Relaxed structures from a DFT study of a stack of pseudomorphic Ge on Si(001)

They can include metastable forms and reference structures, such as a clean host or a free molecule. Learned potentials proposed many of the starting structures, and made any amorphous part.

A periodic cell (Ge120Si120), relaxed in r2SCAN:
240
Lattice="12.174 0 0 0 12.174 0 0 0 33.8162" pbc="T T T"
Ge 7.912 0.609 0.718
Ge 11.565 1.827 0.718
Ge 3.043 3.044 0.718
Ge 6.695 4.261 0.718
Ge 10.347 5.479 0.718
Ge 1.825 6.696 0.718
Ge 5.478 7.914 0.718
Ge 9.13 9.131 0.718
Ge 0.608 10.349 0.718
Ge 4.26 11.566 0.718
Ge 0 0.001 2.181
Ge 3.652 1.218 2.181
Ge 7.304 2.435 2.181
Ge 10.956 3.653 2.181
Ge 2.434 4.87 2.181
Ge 6.087 6.088 2.181
Ge 9.739 7.305 2.181
Ge 1.217 8.523 2.181
Ge 4.869 9.74 2.181
Ge 8.521 10.957 2.181
Ge 1.826 0.609 3.638
Ge 5.478 1.827 3.638
Ge 9.13 3.044 3.638
Ge 0.608 4.261 3.637
Ge 4.26 5.479 3.638
Ge 7.913 6.696 3.638
Ge 11.565 7.914 3.638
Ge 3.043 9.131 3.638
Ge 6.695 10.349 3.638
Ge 10.347 11.566 3.637
Ge 6.086 0.001 5.097
Ge 9.739 1.218 5.097
Ge 1.217 2.436 5.097
Ge 4.869 3.653 5.097
Ge 8.521 4.87 5.097
Ge -0.001 6.088 5.097
Ge 3.652 7.305 5.097
Ge 7.304 8.522 5.097
Ge 10.956 9.74 5.097
Ge 2.434 10.957 5.097
Ge 7.912 0.61 6.555
Ge 11.565 1.827 6.555
Ge 3.043 3.045 6.556
Ge 6.695 4.262 6.555
Ge 10.347 5.479 6.556
Ge 1.825 6.697 6.555
Ge 5.478 7.914 6.555
Ge 9.13 9.132 6.555
Ge 0.608 10.349 6.555
Ge 4.26 11.566 6.555
Ge -0.001 0.001 8.015
Ge 3.651 1.218 8.015
Ge 7.304 2.436 8.015
Ge 10.956 3.653 8.015
Ge 2.434 4.871 8.015
Ge 6.086 6.088 8.015
Ge 9.738 7.306 8.015
Ge 1.217 8.523 8.015
Ge 4.869 9.74 8.015
Ge 8.521 10.958 8.015
Ge 1.825 0.61 9.474
Ge 5.477 1.827 9.474
Ge 9.13 3.044 9.474
Ge 0.608 4.262 9.473
Ge 4.26 5.479 9.474
Ge 7.912 6.697 9.474
Ge 11.565 7.914 9.474
Ge 3.043 9.131 9.473
Ge 6.695 10.349 9.474
Ge 10.347 11.566 9.473
Ge 6.086 0.001 10.933
Ge 9.738 1.218 10.933
Ge 1.217 2.436 10.933
Ge 4.869 3.653 10.933
Ge 8.521 4.87 10.933
Ge -0.001 6.088 10.933
Ge 3.651 7.305 10.933
Ge 7.304 8.523 10.933
Ge 10.956 9.74 10.933
Ge 2.434 10.957 10.933
Ge 7.912 0.609 12.392
Ge 11.564 1.827 12.391
Ge 3.043 3.044 12.392
Ge 6.695 4.262 12.392
Ge 10.347 5.479 12.392
Ge 1.825 6.696 12.391
Ge 5.478 7.914 12.392
Ge 9.13 9.131 12.391
Ge 0.608 10.349 12.392
Ge 4.26 11.566 12.392
Ge -0.001 0.001 13.851
Ge 3.651 1.218 13.851
Ge 7.303 2.436 13.851
Ge 10.955 3.653 13.851
Ge 2.434 4.87 13.851
Ge 6.086 6.088 13.851
Ge 9.738 7.305 13.851
Ge 1.216 8.522 13.851
Ge 4.869 9.74 13.851
Ge 8.521 10.957 13.851
Ge 1.825 0.61 15.308
Ge 5.477 1.827 15.307
Ge 9.129 3.044 15.308
Ge 0.608 4.261 15.307
Ge 4.26 5.479 15.308
Ge 7.912 6.696 15.308
Ge 11.564 7.914 15.308
Ge 3.042 9.131 15.307
Ge 6.695 10.349 15.308
Ge 10.347 11.566 15.307
Ge 6.086 0.001 16.771
Ge 9.738 1.218 16.771
Ge 1.216 2.436 16.771
Ge 4.868 3.653 16.771
Ge 8.521 4.87 16.771
Ge 12.173 6.087 16.771
Ge 3.651 7.305 16.771
Ge 7.303 8.522 16.771
Ge 10.955 9.74 16.771
Ge 2.433 10.957 16.771
Si 7.912 0.609 18.174
Si 11.564 1.826 18.174
Si 3.043 3.044 18.174
Si 6.695 4.261 18.174
Si 10.347 5.478 18.174
Si 1.825 6.696 18.174
Si 5.477 7.913 18.174
Si 9.129 9.131 18.174
Si 0.608 10.348 18.174
Si 4.26 11.565 18.174
Si -0.001 0 19.53
Si 3.651 1.217 19.53
Si 7.303 2.435 19.53
Si 10.956 3.652 19.53
Si 2.434 4.87 19.53
Si 6.086 6.087 19.53
Si 9.738 7.305 19.53
Si 1.216 8.522 19.53
Si 4.869 9.739 19.53
Si 8.521 10.957 19.53
Si 1.825 0.609 20.891
Si 5.477 1.826 20.891
Si 9.129 3.044 20.891
Si 0.608 4.261 20.891
Si 4.26 5.479 20.891
Si 7.912 6.696 20.891
Si 11.564 7.913 20.891
Si 3.042 9.131 20.891
Si 6.695 10.348 20.891
Si 10.347 11.566 20.891
Si 6.086 0 22.252
Si 9.738 1.218 22.252
Si 1.216 2.435 22.252
Si 4.869 3.652 22.252
Si 8.521 4.87 22.252
Si -0.001 6.087 22.252
Si 3.651 7.305 22.252
Si 7.303 8.522 22.252
Si 10.955 9.739 22.252
Si 2.434 10.957 22.252
Si 7.912 0.609 23.612
Si 11.564 1.826 23.612
Si 3.043 3.043 23.612
Si 6.695 4.261 23.612
Si 10.347 5.478 23.612
Si 1.825 6.696 23.612
Si 5.477 7.913 23.612
Si 9.129 9.13 23.612
Si 0.608 10.348 23.612
Si 4.26 11.565 23.612
Si -0.001 0 24.972
Si 3.651 1.217 24.972
Si 7.304 2.435 24.972
Si 10.956 3.652 24.972
Si 2.434 4.87 24.972
Si 6.086 6.087 24.972
Si 9.739 7.304 24.972
Si 1.217 8.522 24.972
Si 4.869 9.739 24.972
Si 8.521 10.957 24.973
Si 1.825 0.609 26.332
Si 5.478 1.826 26.332
Si 9.13 3.043 26.332
Si 0.608 4.261 26.332
Si 4.26 5.478 26.332
Si 7.912 6.696 26.332
Si 11.565 7.913 26.332
Si 3.043 9.13 26.332
Si 6.695 10.348 26.332
Si 10.347 11.565 26.332
Si 6.086 0 27.693
Si 9.739 1.217 27.693
Si 1.217 2.435 27.693
Si 4.869 3.652 27.693
Si 8.521 4.87 27.693
Si -0.001 6.087 27.693
Si 3.652 7.304 27.693
Si 7.304 8.522 27.693
Si 10.956 9.739 27.693
Si 2.434 10.957 27.693
Si 7.912 0.609 29.053
Si 11.564 1.826 29.053
Si 3.043 3.043 29.053
Si 6.695 4.261 29.053
Si 10.347 5.478 29.053
Si 1.825 6.696 29.053
Si 5.478 7.913 29.053
Si 9.13 9.131 29.053
Si 0.608 10.348 29.053
Si 4.26 11.565 29.053
Si -0.001 0 30.414
Si 3.652 1.218 30.414
Si 7.304 2.435 30.414
Si 10.956 3.652 30.414
Si 2.434 4.87 30.414
Si 6.087 6.087 30.414
Si 9.739 7.305 30.414
Si 1.217 8.522 30.414
Si 4.869 9.739 30.414
Si 8.521 10.957 30.414
Si 1.825 0.609 31.775
Si 5.478 1.826 31.775
Si 9.13 3.044 31.775
Si 0.608 4.261 31.775
Si 4.26 5.479 31.775
Si 7.913 6.696 31.775
Si 11.565 7.913 31.775
Si 3.043 9.131 31.775
Si 6.695 10.348 31.775
Si 10.347 11.565 31.775
Si 6.086 0 33.131
Si 9.739 1.218 33.131
Si 1.217 2.435 33.131
Si 4.869 3.652 33.131
Si 8.521 4.87 33.131
Si 0 6.087 33.131
Si 3.652 7.305 33.131
Si 7.304 8.522 33.131
Si 10.956 9.739 33.131
Si 2.434 10.957 33.131

A periodic cell (Ge120Si120), relaxed in HSE06:
240
Lattice="12.174 0 0 0 12.174 0 0 0 33.8162" pbc="T T T"
Ge 7.912 0.609 0.701
Ge 11.565 1.827 0.701
Ge 3.043 3.044 0.701
Ge 6.695 4.261 0.702
Ge 10.347 5.479 0.701
Ge 1.825 6.696 0.701
Ge 5.478 7.914 0.701
Ge 9.13 9.131 0.701
Ge 0.608 10.349 0.701
Ge 4.26 11.566 0.701
Ge 0 0.001 2.167
Ge 3.652 1.218 2.167
Ge 7.304 2.435 2.167
Ge 10.956 3.653 2.167
Ge 2.434 4.87 2.167
Ge 6.087 6.088 2.167
Ge 9.739 7.305 2.167
Ge 1.217 8.523 2.167
Ge 4.869 9.74 2.167
Ge 8.521 10.957 2.167
Ge 1.826 0.609 3.627
Ge 5.478 1.827 3.627
Ge 9.13 3.044 3.627
Ge 0.608 4.261 3.627
Ge 4.26 5.479 3.627
Ge 7.913 6.696 3.627
Ge 11.565 7.914 3.627
Ge 3.043 9.131 3.627
Ge 6.695 10.349 3.627
Ge 10.347 11.566 3.627
Ge 6.086 0.001 5.09
Ge 9.739 1.218 5.09
Ge 1.217 2.436 5.09
Ge 4.869 3.653 5.09
Ge 8.521 4.87 5.09
Ge -0.001 6.088 5.09
Ge 3.652 7.305 5.09
Ge 7.304 8.522 5.09
Ge 10.956 9.74 5.09
Ge 2.434 10.957 5.09
Ge 7.912 0.61 6.551
Ge 11.565 1.827 6.551
Ge 3.043 3.045 6.551
Ge 6.695 4.262 6.551
Ge 10.347 5.479 6.551
Ge 1.825 6.697 6.551
Ge 5.478 7.914 6.551
Ge 9.13 9.132 6.551
Ge 0.608 10.349 6.551
Ge 4.26 11.566 6.551
Ge -0.001 0.001 8.014
Ge 3.651 1.218 8.014
Ge 7.304 2.436 8.014
Ge 10.956 3.653 8.014
Ge 2.434 4.871 8.014
Ge 6.086 6.088 8.014
Ge 9.738 7.306 8.014
Ge 1.217 8.523 8.014
Ge 4.869 9.74 8.014
Ge 8.521 10.958 8.014
Ge 1.825 0.61 9.475
Ge 5.477 1.827 9.475
Ge 9.13 3.044 9.475
Ge 0.608 4.262 9.475
Ge 4.26 5.479 9.475
Ge 7.912 6.697 9.475
Ge 11.565 7.914 9.475
Ge 3.043 9.131 9.475
Ge 6.695 10.349 9.475
Ge 10.347 11.566 9.475
Ge 6.086 0.001 10.938
Ge 9.738 1.218 10.938
Ge 1.217 2.436 10.938
Ge 4.869 3.653 10.938
Ge 8.521 4.87 10.938
Ge -0.001 6.088 10.938
Ge 3.651 7.305 10.938
Ge 7.304 8.523 10.938
Ge 10.956 9.74 10.938
Ge 2.434 10.957 10.938
Ge 7.912 0.609 12.399
Ge 11.564 1.827 12.399
Ge 3.043 3.044 12.399
Ge 6.695 4.262 12.399
Ge 10.347 5.479 12.399
Ge 1.825 6.696 12.399
Ge 5.478 7.914 12.399
Ge 9.13 9.131 12.399
Ge 0.608 10.349 12.399
Ge 4.26 11.566 12.399
Ge -0.001 0.001 13.861
Ge 3.651 1.218 13.862
Ge 7.303 2.436 13.861
Ge 10.955 3.653 13.862
Ge 2.434 4.87 13.862
Ge 6.086 6.088 13.862
Ge 9.738 7.305 13.861
Ge 1.216 8.522 13.861
Ge 4.869 9.74 13.861
Ge 8.521 10.957 13.861
Ge 1.825 0.61 15.322
Ge 5.477 1.827 15.321
Ge 9.129 3.044 15.322
Ge 0.608 4.261 15.321
Ge 4.26 5.479 15.322
Ge 7.912 6.696 15.321
Ge 11.564 7.914 15.321
Ge 3.042 9.131 15.321
Ge 6.695 10.349 15.321
Ge 10.347 11.566 15.321
Ge 6.086 0.001 16.787
Ge 9.738 1.218 16.787
Ge 1.216 2.436 16.788
Ge 4.868 3.653 16.787
Ge 8.521 4.87 16.788
Ge 12.173 6.087 16.787
Ge 3.651 7.305 16.788
Ge 7.303 8.522 16.787
Ge 10.955 9.74 16.787
Ge 2.433 10.957 16.787
Si 7.912 0.609 18.192
Si 11.564 1.826 18.192
Si 3.043 3.044 18.192
Si 6.695 4.261 18.192
Si 10.347 5.478 18.192
Si 1.825 6.696 18.192
Si 5.477 7.913 18.192
Si 9.129 9.131 18.192
Si 0.608 10.348 18.192
Si 4.26 11.565 18.192
Si -0.001 0 19.545
Si 3.651 1.217 19.545
Si 7.303 2.435 19.545
Si 10.956 3.652 19.545
Si 2.434 4.87 19.545
Si 6.086 6.087 19.545
Si 9.738 7.305 19.545
Si 1.216 8.522 19.545
Si 4.869 9.739 19.545
Si 8.521 10.957 19.545
Si 1.825 0.609 20.903
Si 5.477 1.826 20.903
Si 9.129 3.044 20.903
Si 0.608 4.261 20.903
Si 4.26 5.479 20.903
Si 7.912 6.696 20.903
Si 11.564 7.913 20.903
Si 3.042 9.131 20.903
Si 6.695 10.348 20.903
Si 10.347 11.566 20.903
Si 6.086 0 22.26
Si 9.738 1.218 22.26
Si 1.216 2.435 22.26
Si 4.869 3.652 22.26
Si 8.521 4.87 22.26
Si -0.001 6.087 22.26
Si 3.651 7.305 22.26
Si 7.303 8.522 22.26
Si 10.955 9.739 22.26
Si 2.434 10.957 22.26
Si 7.912 0.609 23.617
Si 11.564 1.826 23.617
Si 3.043 3.043 23.617
Si 6.695 4.261 23.617
Si 10.347 5.478 23.617
Si 1.825 6.696 23.617
Si 5.477 7.913 23.617
Si 9.129 9.13 23.617
Si 0.608 10.348 23.617
Si 4.26 11.565 23.617
Si -0.001 0 24.974
Si 3.651 1.217 24.974
Si 7.304 2.435 24.974
Si 10.956 3.652 24.974
Si 2.434 4.87 24.974
Si 6.086 6.087 24.974
Si 9.739 7.304 24.974
Si 1.217 8.522 24.974
Si 4.869 9.739 24.974
Si 8.521 10.957 24.974
Si 1.825 0.609 26.331
Si 5.478 1.826 26.331
Si 9.13 3.043 26.331
Si 0.608 4.261 26.331
Si 4.26 5.478 26.331
Si 7.912 6.696 26.331
Si 11.565 7.913 26.331
Si 3.043 9.13 26.331
Si 6.695 10.348 26.331
Si 10.347 11.565 26.331
Si 6.086 0 27.688
Si 9.739 1.217 27.688
Si 1.217 2.435 27.688
Si 4.869 3.652 27.688
Si 8.521 4.87 27.688
Si -0.001 6.087 27.688
Si 3.652 7.304 27.688
Si 7.304 8.522 27.688
Si 10.956 9.739 27.688
Si 2.434 10.957 27.688
Si 7.912 0.609 29.045
Si 11.564 1.826 29.045
Si 3.043 3.043 29.045
Si 6.695 4.261 29.045
Si 10.347 5.478 29.045
Si 1.825 6.696 29.045
Si 5.478 7.913 29.045
Si 9.13 9.131 29.045
Si 0.608 10.348 29.045
Si 4.26 11.565 29.045
Si -0.001 0 30.402
Si 3.652 1.218 30.402
Si 7.304 2.435 30.402
Si 10.956 3.652 30.402
Si 2.434 4.87 30.402
Si 6.087 6.087 30.402
Si 9.739 7.305 30.402
Si 1.217 8.522 30.402
Si 4.869 9.739 30.402
Si 8.521 10.957 30.402
Si 1.825 0.609 31.76
Si 5.478 1.826 31.76
Si 9.13 3.044 31.76
Si 0.608 4.261 31.76
Si 4.26 5.479 31.76
Si 7.913 6.696 31.76
Si 11.565 7.913 31.76
Si 3.043 9.131 31.76
Si 6.695 10.348 31.76
Si 10.347 11.565 31.76
Si 6.086 0 33.113
Si 9.739 1.218 33.113
Si 1.217 2.435 33.113
Si 4.869 3.652 33.113
Si 8.521 4.87 33.113
Si 0 6.087 33.113
Si 3.652 7.305 33.113
Si 7.304 8.522 33.113
Si 10.956 9.739 33.113
Si 2.434 10.957 33.113
